Relaxed structures from a DFT study of an adlayer of SiF on Si-terminated Mo5Si3(110)

They can include metastable forms and reference structures, such as a clean host or a free molecule. Learned potentials proposed many of the starting structures, and made any amorphous part.

A slab (F10Mo30Si34), relaxed in rev-vdW-DF2 with the first 21 atoms held:
74
Lattice="10.0396 0 0 -0.743 10.012 0 0 0 25" pbc="T T F"
Si 9.141 0.834 6
Si 7.344 2.503 6
Si 5.547 4.172 6
Si 3.75 5.84 6
Si 1.953 7.509 6
Si 0.156 9.178 6
Mo 6.842 0.161 7.01
Mo 1.4 1.508 7.01
Mo 3.248 3.498 7.01
Mo 7.846 4.845 7.01
Mo -0.346 6.835 7.01
Mo 4.251 8.183 7.01
Si 4.121 0.834 7.129
Si 0.527 4.172 7.129
Si 6.973 7.509 7.129
Mo 8.93 2.409 8.058
Mo 5.758 2.597 8.058
Mo 5.335 5.746 8.058
Mo 2.164 5.935 8.058
Mo 1.741 9.083 8.058
Mo 8.61 9.272 8.058
Si 0.766 0.828 9.329
Si 7.465 0.865 9.342
Mo 3.234 1.659 9.41
Mo 1.429 3.345 9.41
Si 3.873 4.156 9.418
Si 7.215 4.181 9.427
Mo 7.857 6.67 9.437
Si 0.276 7.491 9.383
Mo 6.093 8.341 9.436
Mo 4.277 10.009 9.404
Mo -0.363 4.996 9.47
Si 3.646 7.528 9.463
Mo 1.736 9.058 10.721
Mo 8.62 9.268 10.72
Mo 8.955 2.385 10.757
Mo 5.785 2.601 10.784
Mo 5.271 5.768 10.768
Mo 2.156 5.95 10.774
Mo 6.945 0.179 11.692
Si 4.183 0.789 11.695
Mo 1.405 1.496 11.672
Si 0.584 4.142 11.777
Mo -0.421 6.987 11.826
Si 6.942 7.487 11.774
Mo 3.263 3.334 11.899
Mo 7.888 4.817 11.959
Mo 4.314 8.367 12.269
Si 5.577 4.242 12.748
Si 9.187 0.808 12.828
Si 0.18 9.26 12.83
Si 7.425 2.488 12.91
Si 3.561 5.671 12.855
Si 1.858 7.537 12.874
Si 2.496 1.581 13.884
Si 9.604 4.733 13.902
Si 5.665 9.623 14.033
Si 2.718 9.416 14.128
Si 5.039 6.868 14.219
Si 7.077 5.72 14.318
Si 8.949 7.065 14.266
Si 4.378 3.04 14.384
Si 1.642 5.741 14.488
Si 6.322 1.79 14.895
F 9.447 3.539 14.993
F 6.663 8.866 15.102
F 1.683 1.903 15.251
F -0.5 7.905 15.522
F 3.872 3.929 15.642
F 6.937 4.768 15.635
F 4.52 7.046 15.735
F 2.874 9.125 15.708
F 1.804 6.012 16.054
F 6.838 2.017 16.393

A slab (F10Mo30Si34), relaxed in rev-vdW-DF2 with the first 21 atoms held:
74
Lattice="10.0396 0 0 -0.743 10.012 0 0 0 25" pbc="T T F"
Si 9.141 0.834 6
Si 7.344 2.503 6
Si 5.547 4.172 6
Si 3.75 5.84 6
Si 1.953 7.509 6
Si 0.156 9.178 6
Mo 6.842 0.161 7.01
Mo 1.4 1.508 7.01
Mo 3.248 3.498 7.01
Mo 7.846 4.845 7.01
Mo -0.346 6.835 7.01
Mo 4.251 8.183 7.01
Si 4.121 0.834 7.129
Si 0.527 4.172 7.129
Si 6.973 7.509 7.129
Mo 8.93 2.409 8.058
Mo 5.758 2.597 8.058
Mo 5.335 5.746 8.058
Mo 2.164 5.935 8.058
Mo 1.741 9.083 8.058
Mo 8.61 9.272 8.058
Si 7.465 0.795 9.313
Mo 4.993 0.011 9.43
Si 0.786 0.852 9.413
Mo 1.413 3.351 9.417
Si 3.856 4.198 9.435
Si 7.216 4.212 9.443
Mo -0.37 4.991 9.433
Mo 7.861 6.685 9.435
Si 0.303 7.497 9.358
Si 3.638 7.491 9.411
Mo 6.066 8.328 9.414
Mo 3.225 1.669 9.458
Mo 8.854 2.352 10.64
Mo 5.775 2.574 10.724
Mo 1.741 9.087 10.735
Mo 8.627 9.266 10.733
Mo 5.346 5.764 10.812
Mo 2.163 5.963 10.772
Mo 6.806 0.104 11.672
Si 0.599 4.144 11.712
Mo -0.429 6.828 11.744
Si 6.969 7.504 11.725
Si 4.045 0.897 11.799
Mo 1.244 1.519 11.933
Mo 3.29 3.5 11.89
Mo 4.227 8.287 11.871
Mo 8.045 4.742 12.022
Si 5.561 4.12 12.717
Si 1.933 7.461 12.789
Si 0.211 9.16 12.836
Si 8.96 0.572 12.909
Si 7.272 2.342 12.867
Si 4.547 6.324 13.345
Si 9.554 2.894 13.44
Si 2.515 5.222 13.508
Si 8.568 6.518 14.025
Si 5.169 9.443 13.963
Si 2.236 1.033 14.266
Si 3.829 2.755 14.283
Si 2.818 9.01 14.334
Si 6.484 5.468 14.388
Si 8.601 8.847 14.568
Si 5.909 1.67 14.688
F 1.554 4.964 14.767
F 9.659 3.136 15.024
F 6.025 8.62 15.111
F 9.332 6.023 15.369
F 1.333 0.949 15.614
F 3.777 3.756 15.579
F 2.914 8.287 15.785
F 6.524 4.828 15.861
F 8.682 9.152 16.134
F 6.495 1.8 16.179

A slab (F10Mo30Si34), relaxed in rev-vdW-DF2 with the first 21 atoms held:
74
Lattice="10.0396 0 0 -0.743 10.012 0 0 0 25" pbc="T T F"
Si 9.141 0.834 6
Si 7.344 2.503 6
Si 5.547 4.172 6
Si 3.75 5.84 6
Si 1.953 7.509 6
Si 0.156 9.178 6
Mo 6.842 0.161 7.01
Mo 1.4 1.508 7.01
Mo 3.248 3.498 7.01
Mo 7.846 4.845 7.01
Mo -0.346 6.835 7.01
Mo 4.251 8.183 7.01
Si 4.121 0.834 7.129
Si 0.527 4.172 7.129
Si 6.973 7.509 7.129
Mo 8.93 2.409 8.058
Mo 5.758 2.597 8.058
Mo 5.335 5.746 8.058
Mo 2.164 5.935 8.058
Mo 1.741 9.083 8.058
Mo 8.61 9.272 8.058
Si 3.862 4.167 9.346
Si 7.485 0.818 9.376
Mo 3.216 1.635 9.412
Mo 1.409 3.329 9.421
Si 7.246 4.167 9.394
Mo -0.354 5.002 9.418
Mo 7.854 6.678 9.444
Si 0.277 7.534 9.368
Si 3.614 7.522 9.415
Mo 6.059 8.301 9.444
Mo 4.247 10.01 9.393
Si 0.772 0.82 9.465
Mo 5.774 2.581 10.702
Mo 2.186 5.927 10.733
Mo 8.923 2.406 10.775
Mo 5.302 5.699 10.755
Mo 1.746 9.034 10.825
Mo 8.559 9.276 10.809
Mo 6.684 0.076 11.704
Si 4.064 0.817 11.722
Mo 3.237 3.445 11.732
Si 0.529 4.173 11.717
Mo -0.305 6.768 11.747
Si 6.985 7.448 11.787
Mo 7.836 4.85 11.895
Mo 4.353 8.076 11.916
Mo 1.365 1.591 12.015
Si 7.252 2.288 12.747
Si 0.033 9.146 12.805
Si 5.523 3.966 12.857
Si 3.615 5.628 12.85
Si 1.894 7.399 12.898
Si 7.711 9.872 13.361
Si 9.444 1.976 13.541
Si 2.767 2.754 14.037
Si 9.157 5.99 13.959
Si 4.801 9.929 13.977
Si 5.198 6.901 14.055
Si 6.88 5.342 14.29
Si 1.891 0.57 14.364
Si 5.031 2.206 14.577
Si 8.588 8.159 14.646
Si 2.705 8.86 14.584
F 9.527 2.884 14.87
F 0.075 5.409 15.11
F 2.138 3.709 15.174
F 5.786 9.615 15.279
F 4.684 7.188 15.569
F 1.031 0.716 15.729
F 6.969 4.645 15.74
F 5.356 2.425 16.137
F 2.518 8.435 16.126
F 8.79 8.422 16.212

A slab (F11Mo30Si35), relaxed in rev-vdW-DF2 with the first 21 atoms held:
76
Lattice="10.0396 0 0 -0.743 10.012 0 0 0 25" pbc="T T F"
Si 9.141 0.834 6
Si 7.344 2.503 6
Si 5.547 4.172 6
Si 3.75 5.84 6
Si 1.953 7.509 6
Si 0.156 9.178 6
Mo 6.842 0.161 7.01
Mo 1.4 1.508 7.01
Mo 3.248 3.498 7.01
Mo 7.846 4.845 7.01
Mo -0.346 6.835 7.01
Mo 4.251 8.183 7.01
Si 4.121 0.834 7.129
Si 0.527 4.172 7.129
Si 6.973 7.509 7.129
Mo 8.93 2.409 8.058
Mo 5.758 2.597 8.058
Mo 5.335 5.746 8.058
Mo 2.164 5.935 8.058
Mo 1.741 9.083 8.058
Mo 8.61 9.272 8.058
Si 0.766 0.823 9.335
Si 7.488 0.847 9.342
Si 0.273 7.512 9.338
Mo 5.026 0.002 9.397
Mo 3.225 1.652 9.411
Mo 1.428 3.347 9.425
Si 3.876 4.153 9.419
Si 7.214 4.18 9.426
Mo 6.092 8.335 9.431
Mo -0.361 4.995 9.459
Mo 7.856 6.671 9.454
Si 3.658 7.521 9.455
Mo 8.937 2.417 10.745
Mo 1.777 9.012 10.7
Mo 5.771 2.578 10.773
Mo 5.273 5.764 10.79
Mo 2.161 5.928 10.765
Mo 8.631 9.283 10.753
Mo 6.902 0.137 11.682
Si 4.165 0.779 11.693
Mo 1.386 1.47 11.686
Mo -0.365 6.947 11.707
Si 0.579 4.146 11.806
Si 6.926 7.518 11.789
Mo 3.238 3.314 11.928
Mo 7.905 4.805 11.945
Mo 4.305 8.327 12.244
Si 5.568 4.192 12.718
Si 9.165 0.824 12.849
Si 3.56 5.631 12.806
Si 0.324 9.229 12.836
Si 7.394 2.476 12.857
Si 1.85 7.362 12.966
Si 8.454 7.171 13.845
Si 2.486 1.536 13.885
Si 9.55 4.76 13.904
Si 5.473 9.62 14.033
Si 2.773 9.393 14.098
Si 6.863 5.568 14.313
Si 4.874 6.793 14.264
Si 4.336 3.03 14.381
Si 8.83 9.376 14.667
Si 6.282 1.792 14.829
Si 1.096 6.188 14.942
F 9.399 3.531 14.967
F 1.662 1.801 15.259
F 6.278 8.875 15.282
F 4.013 3.892 15.699
F 6.975 4.752 15.705
F 2.82 9.09 15.691
F 4.339 6.972 15.769
F 0.41 7.329 15.876
F 1.975 5.392 16.005
F 9.009 9.83 16.183
F 6.85 1.962 16.318

A slab (F11Mo30Si35), relaxed in rev-vdW-DF2 with the first 21 atoms held:
76
Lattice="10.0396 0 0 -0.743 10.012 0 0 0 25" pbc="T T F"
Si 9.141 0.834 6
Si 7.344 2.503 6
Si 5.547 4.172 6
Si 3.75 5.84 6
Si 1.953 7.509 6
Si 0.156 9.178 6
Mo 6.842 0.161 7.01
Mo 1.4 1.508 7.01
Mo 3.248 3.498 7.01
Mo 7.846 4.845 7.01
Mo -0.346 6.835 7.01
Mo 4.251 8.183 7.01
Si 4.121 0.834 7.129
Si 0.527 4.172 7.129
Si 6.973 7.509 7.129
Mo 8.93 2.409 8.058
Mo 5.758 2.597 8.058
Mo 5.335 5.746 8.058
Mo 2.164 5.935 8.058
Mo 1.741 9.083 8.058
Mo 8.61 9.272 8.058
Si 7.444 0.807 9.317
Si 3.642 7.537 9.305
Si 0.759 0.863 9.449
Mo 1.395 3.35 9.446
Si 3.863 4.159 9.402
Mo -0.364 4.99 9.441
Si 0.268 7.501 9.404
Mo 6.085 8.308 9.388
Mo 4.999 0.016 9.46
Mo 3.204 1.663 9.46
Si 7.248 4.159 9.45
Mo 7.862 6.667 9.461
Mo 2.246 6.04 10.633
Mo 8.812 2.308 10.683
Mo 5.713 2.61 10.745
Mo 5.392 5.701 10.75
Mo 1.701 9.144 10.751
Mo 8.631 9.242 10.755
Mo 4.296 8.186 11.648
Mo 6.88 0.057 11.669
Si 0.414 4.114 11.706
Si 4.003 0.919 11.809
Si 6.991 7.466 11.753
Mo 3.071 3.62 11.898
Mo -0.231 6.737 11.914
Mo 1.266 1.569 12.06
Mo 7.848 4.767 12.087
Si 3.87 5.934 12.773
Si 2.09 7.665 12.822
Si 0.108 9.088 12.808
Si 7.115 2.248 12.906
Si 5.42 4.026 12.855
Si 8.926 0.517 13.049
Si 1.589 5.376 13.327
Si 9.361 2.866 13.518
Si 4.59 9.849 13.634
Si 8.548 6.677 14.025
Si 2.928 2.502 14.107
Si 2.1 0.266 14.426
Si 6.568 5.343 14.475
Si 5.244 1.978 14.627
Si 7.875 8.86 14.838
F 1.456 5.334 14.922
Si 3.12 8.463 14.881
Si 4.479 6.43 14.995
F 9.614 3.212 15.065
F 6.324 9.021 15.343
F 2.385 3.098 15.504
F 9.192 6.226 15.451
F 6.993 4.436 15.742
F 1.269 0.554 15.777
F 5.62 1.99 16.185
F 4.011 5.439 16.18
F 8.628 8.989 16.238
F 2.804 8.676 16.46

A slab (F11Mo30Si35), relaxed in rev-vdW-DF2 with the first 21 atoms held:
76
Lattice="10.0396 0 0 -0.743 10.012 0 0 0 25" pbc="T T F"
Si 9.141 0.834 6
Si 7.344 2.503 6
Si 5.547 4.172 6
Si 3.75 5.84 6
Si 1.953 7.509 6
Si 0.156 9.178 6
Mo 6.842 0.161 7.01
Mo 1.4 1.508 7.01
Mo 3.248 3.498 7.01
Mo 7.846 4.845 7.01
Mo -0.346 6.835 7.01
Mo 4.251 8.183 7.01
Si 4.121 0.834 7.129
Si 0.527 4.172 7.129
Si 6.973 7.509 7.129
Mo 8.93 2.409 8.058
Mo 5.758 2.597 8.058
Mo 5.335 5.746 8.058
Mo 2.164 5.935 8.058
Mo 1.741 9.083 8.058
Mo 8.61 9.272 8.058
Si 7.466 0.781 9.293
Mo 5.014 0.025 9.415
Si 0.78 0.812 9.407
Mo 1.401 3.341 9.436
Si 3.835 4.149 9.415
Si 7.239 4.187 9.416
Mo -0.349 5.004 9.434
Si 0.285 7.504 9.443
Si 3.665 7.568 9.398
Mo 3.21 1.655 9.455
Mo 7.881 6.68 9.469
Mo 6.102 8.319 9.455
Mo 8.8 2.32 10.614
Mo 2.25 6.004 10.646
Mo 5.697 2.617 10.728
Mo 5.323 5.716 10.691
Mo 1.772 9.083 10.779
Mo 8.647 9.237 10.791
Mo 6.815 0.135 11.653
Si 0.491 4.23 11.694
Si 4.112 0.832 11.752
Si 7.086 7.402 11.82
Mo 1.16 1.626 11.853
Mo 7.889 4.705 11.945
Mo 3.183 3.431 11.999
Mo -0.217 6.858 12.048
Mo 4.463 8.19 11.963
Si 5.556 4.241 12.743
Si 3.726 5.848 12.732
Si 7.189 2.361 12.844
Si 8.945 0.627 12.897
Si 0.248 9.308 12.892
Si 2.117 7.754 12.956
Si 9.445 2.945 13.399
Si 1.493 5.518 13.483
Si 2.482 1.575 13.931
Si 5.128 9.659 14.029
Si 5.287 6.854 14.136
Si 7.269 5.555 14.311
Si 4.245 3.22 14.435
Si 9.039 7.043 14.483
Si 2.782 9.449 14.549
Si 8.726 9.338 14.793
Si 6.096 1.868 14.866
F 1.411 4.85 14.935
F 9.494 3.179 14.99
F 6.214 9.025 15.169
F 1.81 1.883 15.387
F 7.017 4.557 15.581
F 4.529 7.062 15.558
F 3.884 4.169 15.679
F 0.006 6.845 15.751
F 2.503 9.18 16.111
F 9.628 0.06 16.201
F 6.759 1.879 16.322

A slab (F12Mo30Si36), relaxed in rev-vdW-DF2 with the first 21 atoms held:
78
Lattice="10.0396 0 0 -0.743 10.012 0 0 0 25" pbc="T T F"
Si 9.141 0.834 6
Si 7.344 2.503 6
Si 5.547 4.172 6
Si 3.75 5.84 6
Si 1.953 7.509 6
Si 0.156 9.178 6
Mo 6.842 0.161 7.01
Mo 1.4 1.508 7.01
Mo 3.248 3.498 7.01
Mo 7.846 4.845 7.01
Mo -0.346 6.835 7.01
Mo 4.251 8.183 7.01
Si 4.121 0.834 7.129
Si 0.527 4.172 7.129
Si 6.973 7.509 7.129
Mo 8.93 2.409 8.058
Mo 5.758 2.597 8.058
Mo 5.335 5.746 8.058
Mo 2.164 5.935 8.058
Mo 1.741 9.083 8.058
Mo 8.61 9.272 8.058
Si 0.783 0.846 9.412
Si 7.465 0.822 9.401
Si 3.854 4.16 9.434
Si 7.209 4.185 9.36
Mo -0.356 4.998 9.45
Mo 7.875 6.674 9.392
Si 0.276 7.517 9.367
Si 3.635 7.512 9.401
Mo 6.089 8.335 9.403
Mo 3.24 1.657 9.457
Mo 1.423 3.341 9.455
Mo 4.278 10.011 9.462
Mo 8.91 2.42 10.725
Mo 5.757 2.638 10.723
Mo 5.312 5.755 10.741
Mo 2.162 5.937 10.743
Mo 1.719 9.081 10.721
Mo 8.62 9.284 10.755
Si 6.996 7.491 11.678
Si 4.12 0.86 11.789
Si 0.583 4.14 11.792
Mo 7.921 4.884 11.755
Mo -0.384 6.815 11.783
Mo 6.82 0.124 11.882
Mo 1.374 1.516 11.948
Mo 4.269 8.187 11.877
Mo 3.281 3.484 12.066
Si 7.257 2.479 12.746
Si 1.977 7.562 12.746
Si 9.115 0.841 12.792
Si 5.691 4.371 12.805
Si 3.709 5.838 12.821
Si 0.121 9.138 12.849
Si 2.628 0.574 13.882
Si 8.831 5.775 13.961
Si 6.276 8.277 13.966
Si 4.686 2.721 14.135
Si 5.955 0.763 14.248
Si 3.57 9.035 14.226
Si 0.522 2.444 14.279
Si 2.122 4.145 14.348
Si 8.48 3.514 14.422
Si 1.032 6.248 14.421
Si 5.399 6.118 14.464
Si 8.442 9.123 14.496
F 8.031 6.444 15.241
F 2.785 1.324 15.347
F 6.954 1.039 15.506
F 0.338 1.555 15.641
F 3.332 8.13 15.552
F 5.928 8.547 15.591
F 4.814 3.166 15.676
F 7.756 3.609 15.856
F 2.693 4.352 15.857
F 0.905 6.975 15.852
F 5.216 5.834 16.016
F 8.822 9.096 16.04

A slab (F12Mo30Si36), relaxed in rev-vdW-DF2 with the first 21 atoms held:
78
Lattice="10.0396 0 0 -0.743 10.012 0 0 0 25" pbc="T T F"
Si 9.141 0.834 6
Si 7.344 2.503 6
Si 5.547 4.172 6
Si 3.75 5.84 6
Si 1.953 7.509 6
Si 0.156 9.178 6
Mo 6.842 0.161 7.01
Mo 1.4 1.508 7.01
Mo 3.248 3.498 7.01
Mo 7.846 4.845 7.01
Mo -0.346 6.835 7.01
Mo 4.251 8.183 7.01
Si 4.121 0.834 7.129
Si 0.527 4.172 7.129
Si 6.973 7.509 7.129
Mo 8.93 2.409 8.058
Mo 5.758 2.597 8.058
Mo 5.335 5.746 8.058
Mo 2.164 5.935 8.058
Mo 1.741 9.083 8.058
Mo 8.61 9.272 8.058
Si 7.466 0.825 9.401
Si 0.785 0.855 9.434
Si 3.862 4.163 9.412
Si 7.212 4.175 9.367
Mo -0.362 4.991 9.45
Mo 7.872 6.671 9.392
Si 0.266 7.519 9.361
Si 3.638 7.513 9.401
Mo 6.084 8.329 9.403
Mo 5.021 -0.001 9.461
Mo 3.236 1.652 9.457
Mo 1.422 3.339 9.455
Mo 8.927 2.411 10.742
Mo 5.759 2.62 10.721
Mo 2.152 5.953 10.725
Mo 1.701 9.082 10.723
Mo 8.599 9.294 10.741
Mo 5.325 5.735 10.755
Si 6.992 7.487 11.678
Si 4.097 0.834 11.789
Si 0.563 4.119 11.791
Mo 7.864 4.884 11.783
Mo -0.378 6.757 11.755
Mo 6.839 0.143 11.876
Mo 3.239 3.523 11.949
Mo 4.286 8.208 11.882
Mo 1.416 1.479 12.065
Si 7.292 2.474 12.745
Si 1.971 7.598 12.746
Si 9.14 0.876 12.822
Si 5.584 4.209 12.849
Si 3.742 5.867 12.792
Si -0.032 9.02 12.805
Si 4.269 2.344 13.884
Si 8.837 5.785 13.961
Si 6.156 8.15 13.966
Si 2.28 0.134 14.134
Si 5.939 0.777 14.225
Si 3.583 9.024 14.247
Si 0.671 2.586 14.348
Si 2.249 4.309 14.28
Si 8.531 3.515 14.419
Si 1.025 6.305 14.421
Si 5.474 5.926 14.494
Si 8.245 9.183 14.464
F 8.108 6.53 15.242
F 3.533 2.135 15.35
F 3.378 8.007 15.506
F 6.826 1.081 15.55
F 3.117 4.557 15.644
F 5.856 8.473 15.59
F 1.102 9.986 15.676
F 0.509 2.005 15.859
F 7.799 3.587 15.852
F 0.874 7.023 15.853
F 5.526 5.549 16.039
F 8.511 9.385 16.017

A slab (F12Mo30Si36), relaxed in rev-vdW-DF2 with the first 21 atoms held:
78
Lattice="10.0396 0 0 -0.743 10.012 0 0 0 25" pbc="T T F"
Si 9.141 0.834 6
Si 7.344 2.503 6
Si 5.547 4.172 6
Si 3.75 5.84 6
Si 1.953 7.509 6
Si 0.156 9.178 6
Mo 6.842 0.161 7.01
Mo 1.4 1.508 7.01
Mo 3.248 3.498 7.01
Mo 7.846 4.845 7.01
Mo -0.346 6.835 7.01
Mo 4.251 8.183 7.01
Si 4.121 0.834 7.129
Si 0.527 4.172 7.129
Si 6.973 7.509 7.129
Mo 8.93 2.409 8.058
Mo 5.758 2.597 8.058
Mo 5.335 5.746 8.058
Mo 2.164 5.935 8.058
Mo 1.741 9.083 8.058
Mo 8.61 9.272 8.058
Si 7.441 0.81 9.399
Si 0.808 0.873 9.441
Si 3.847 4.198 9.375
Si 7.205 4.201 9.372
Mo 9.654 4.992 9.399
Mo 7.868 6.685 9.411
Si 0.277 7.487 9.384
Si 3.607 7.495 9.429
Mo 6.063 8.336 9.406
Mo 3.242 1.668 9.465
Mo 1.417 3.348 9.482
Mo 4.266 10.011 9.473
Mo 8.895 2.355 10.745
Mo 5.835 2.596 10.711
Mo 5.321 5.748 10.748
Mo 1.708 9.078 10.701
Mo 8.613 9.334 10.691
Mo 2.083 5.936 10.8
Si 0.36 4.217 11.692
Si 6.953 7.505 11.677
Si 4.091 0.832 11.798
Mo 3.546 3.44 11.796
Mo 7.895 4.865 11.808
Mo -0.488 6.903 11.856
Mo 4.189 8.156 11.903
Mo 6.778 0.076 12.008
Mo 1.281 1.728 12.29
Si 7.293 2.418 12.748
Si 0.201 9.231 12.691
Si 9.077 0.713 12.788
Si 3.724 5.803 12.777
Si 5.714 4.349 12.889
Si 1.906 7.479 12.895
Si 1.9 3.996 13.452
Si 4.474 2.684 14.006
Si 9.023 5.751 14.039
Si 6.35 8.349 14.006
Si 2.458 0.379 14.122
Si 8.707 8.418 14.183
Si 3.584 9.028 14.256
Si 5.851 0.817 14.365
Si 5.373 6.174 14.446
Si 8.357 3.506 14.463
Si 0.239 2.203 14.729
Si 1.259 5.925 14.652
F 8.032 6.224 15.299
F 3.851 3.225 15.409
F 9.683 0.978 15.614
F 3.408 8.112 15.593
F -0.52 8.274 15.581
F 6.142 8.694 15.614
F 2.206 0.627 15.709
F 6.723 1.192 15.674
F 7.426 3.737 15.756
F 1.091 3.006 15.859
F 5.113 5.852 15.985
F 1.673 5.972 16.193

A slab (F13Mo30Si37), relaxed in rev-vdW-DF2 with the first 21 atoms held:
80
Lattice="10.0396 0 0 -0.743 10.012 0 0 0 25" pbc="T T F"
Si 9.141 0.834 6
Si 7.344 2.503 6
Si 5.547 4.172 6
Si 3.75 5.84 6
Si 1.953 7.509 6
Si 0.156 9.178 6
Mo 6.842 0.161 7.01
Mo 1.4 1.508 7.01
Mo 3.248 3.498 7.01
Mo 7.846 4.845 7.01
Mo -0.346 6.835 7.01
Mo 4.251 8.183 7.01
Si 4.121 0.834 7.129
Si 0.527 4.172 7.129
Si 6.973 7.509 7.129
Mo 8.93 2.409 8.058
Mo 5.758 2.597 8.058
Mo 5.335 5.746 8.058
Mo 2.164 5.935 8.058
Mo 1.741 9.083 8.058
Mo 8.61 9.272 8.058
Si 7.467 0.835 9.412
Si 0.776 0.87 9.431
Si 3.863 4.157 9.429
Si 7.211 4.167 9.354
Mo 7.865 6.669 9.388
Si 0.266 7.508 9.358
Si 3.635 7.519 9.389
Mo 6.088 8.339 9.396
Mo 5.018 0.006 9.466
Mo 3.236 1.661 9.455
Mo 1.426 3.343 9.469
Mo -0.367 4.977 9.465
Mo 5.768 2.627 10.725
Mo 5.316 5.749 10.743
Mo 2.163 5.954 10.716
Mo 1.71 9.101 10.693
Mo 8.595 9.292 10.732
Mo 8.936 2.4 10.789
Mo 7.842 4.901 11.738
Si 6.973 7.515 11.678
Si 4.109 0.867 11.783
Si 0.602 4.094 11.824
Mo -0.425 6.762 11.759
Mo 4.28 8.181 11.828
Mo 6.815 0.142 11.902
Mo 1.425 1.457 12.031
Mo 3.338 3.485 12.062
Si 1.998 7.692 12.744
Si 0 9.019 12.74
Si 7.295 2.495 12.79
Si 5.626 4.308 12.798
Si 3.726 5.866 12.802
Si 9.115 0.746 12.944
Si 0.947 5.945 13.787
Si 8.699 5.79 13.987
Si 6.387 8.366 13.995
Si 2.285 0.157 14.103
Si 5.826 0.85 14.144
Si 3.568 9.006 14.201
Si 0.609 2.425 14.346
Si 4.323 2.582 14.326
Si 2.173 4.114 14.37
Si 5.465 6.159 14.412
Si 8.547 3.492 14.495
Si 8.313 9.418 15.046
F 8.108 6.493 15.344
F 3.254 1.81 15.402
F 6.598 1.159 15.534
F 5.034 3.482 15.475
F 3.321 8.061 15.51
F 5.73 8.616 15.531
F 0.547 1.711 15.839
F 2.745 4.572 15.817
F 0.76 7.477 15.837
Si 0.429 9.078 15.873
F 7.937 3.537 15.981
F 5.296 5.984 15.984
F 8.498 0.003 16.438
F 0.751 9.489 17.374

A slab (F13Mo30Si37), relaxed in rev-vdW-DF2 with the first 21 atoms held:
80
Lattice="10.0396 0 0 -0.743 10.012 0 0 0 25" pbc="T T F"
Si 9.141 0.834 6
Si 7.344 2.503 6
Si 5.547 4.172 6
Si 3.75 5.84 6
Si 1.953 7.509 6
Si 0.156 9.178 6
Mo 6.842 0.161 7.01
Mo 1.4 1.508 7.01
Mo 3.248 3.498 7.01
Mo 7.846 4.845 7.01
Mo -0.346 6.835 7.01
Mo 4.251 8.183 7.01
Si 4.121 0.834 7.129
Si 0.527 4.172 7.129
Si 6.973 7.509 7.129
Mo 8.93 2.409 8.058
Mo 5.758 2.597 8.058
Mo 5.335 5.746 8.058
Mo 2.164 5.935 8.058
Mo 1.741 9.083 8.058
Mo 8.61 9.272 8.058
Si 0.786 0.834 9.412
Si 7.469 0.815 9.408
Mo 3.225 1.67 9.412
Mo 1.412 3.349 9.439
Si 3.862 4.172 9.363
Si 7.23 4.194 9.429
Mo 7.879 6.676 9.402
Si 0.265 7.541 9.371
Si 3.639 7.496 9.355
Mo 6.086 8.334 9.391
Mo 5.018 0.003 9.473
Mo -0.362 5.003 9.469
Mo 8.927 2.431 10.725
Mo 5.758 2.593 10.746
Mo 5.314 5.707 10.73
Mo 2.134 5.981 10.716
Mo 1.743 9.071 10.764
Mo 8.641 9.289 10.785
Si 4.078 0.932 11.749
Si 7.004 7.485 11.652
Mo 4.248 8.166 11.733
Mo 3.17 3.631 11.755
Si 0.522 4.174 11.805
Mo -0.311 6.868 11.79
Mo 6.84 0.022 11.912
Mo 1.455 1.456 11.912
Mo 7.795 4.979 12.103
Si 7.363 2.462 12.664
Si 9.187 0.863 12.806
Si 3.793 5.888 12.827
Si 5.413 4.002 12.858
Si 0.156 9.151 12.883
Si 1.993 7.543 12.954
Si 3.961 9.661 13.727
Si 2.955 1.507 14.011
Si 2.283 4.122 14.044
Si 5.96 6.021 14.027
Si 9.141 6.054 14.035
Si 6.375 8.342 14.017
Si 0.529 2.425 14.239
Si 8.621 3.713 14.239
Si 6.401 1.161 14.352
Si 8.493 9.258 14.593
Si 4.725 2.855 14.899
F 8.387 6.797 15.32
F 2.543 0.745 15.404
F 3.52 4.171 15.417
Si 0.886 5.417 15.379
Si 2.035 7.416 15.385
F 5.685 8.572 15.502
F 7.43 0.939 15.588
F 5.984 5.559 15.577
F 0.315 1.809 15.724
F 7.903 3.703 15.683
F 3.534 7.188 15.902
F 8.839 9.331 16.142
F 5.182 2.777 16.44
F 1.397 8.49 16.369
F 0.579 4.679 16.774
